Relaxed crystal structures

EuGa (C2/m), relaxed in PBE:
{"group": "C2/m", "cell": {"a": 10.724, "b": 7.014, "c": 5.61, "beta": 99.38}, "sites": [["Eu", "4i", 0.1199, 0, 0.2494], ["Eu", "4i", 0.3325, 0, 0.808], ["Ga", "8j", 0.0966, 0.3029, 0.6861]]}

RbGa3 (I-4m2), relaxed in PBE:
{"group": "I-4m2", "cell": {"a": 6.412, "c": 15.186}, "sites": [["Rb", "2a", 0, 0, 0], ["Rb", "4f", 0, 0.5, 0.3723], ["Ga", "2b", 0, 0, 0.5], ["Ga", "8i", 0.2069, 0, 0.2235], ["Ga", "8i", 0.3059, 0, 0.391]]}

LiTaCoGa (F-43m), relaxed in PBE:
{"group": "F-43m", "cell": {"a": 5.923}, "sites": [["Ta", "4a", 0, 0, 0], ["Ga", "4b", 0.5, 0.5, 0.5], ["Co", "4c", 0.25, 0.25, 0.25], ["Li", "4d", 0.75, 0.75, 0.75]]}

LiTaIrGa (F-43m), relaxed in PBE:
{"group": "F-43m", "cell": {"a": 6.158}, "sites": [["Ta", "4a", 0, 0, 0], ["Ga", "4b", 0.5, 0.5, 0.5], ["Ir", "4c", 0.25, 0.25, 0.25], ["Li", "4d", 0.75, 0.75, 0.75]]}

K2Ga3 (I4/mmm), relaxed in PBE:
{"group": "I4/mmm", "cell": {"a": 6.21, "c": 14.887}, "sites": [["K", "4d", 0, 0.5, 0.25], ["K", "4e", 0, 0, 0.3901], ["Ga", "8i", 0.294, 0, 0], ["Ga", "4e", 0, 0, 0.1397]]}

CsPt2Ga (I-42d), relaxed in PBE:
{"group": "I-42d", "cell": {"a": 7.795, "c": 7.641}, "sites": [["Ga", "4a", 0, 0, 0], ["Cs", "4b", 0, 0, 0.5], ["Pt", "8d", 0.1351, 0.25, 0.125]]}

Cs2GaBi (C2/c), relaxed in PBE:
{"group": "C2/c", "cell": {"a": 15.687, "b": 7.782, "c": 14.531, "beta": 117.26}, "sites": [["Cs", "8f", 0.3505, 0.6377, 0.3379], ["Cs", "8f", 0.6322, 0.9018, 0.4749], ["Ga", "8f", 0.4322, 0.1227, 0.2853], ["Bi", "8f", 0.5841, 0.3957, 0.3603]]}

LiNbCoGa (F-43m), relaxed in PBE:
{"group": "F-43m", "cell": {"a": 5.93}, "sites": [["Nb", "4a", 0, 0, 0], ["Ga", "4b", 0.5, 0.5, 0.5], ["Co", "4c", 0.25, 0.25, 0.25], ["Li", "4d", 0.75, 0.75, 0.75]]}

LiTaCoGa (F-43m), relaxed in PBE:
{"group": "F-43m", "cell": {"a": 6.06}, "sites": [["Ta", "4a", 0, 0, 0], ["Li", "4b", 0.5, 0.5, 0.5], ["Co", "4c", 0.25, 0.25, 0.25], ["Ga", "4d", 0.75, 0.75, 0.75]]}
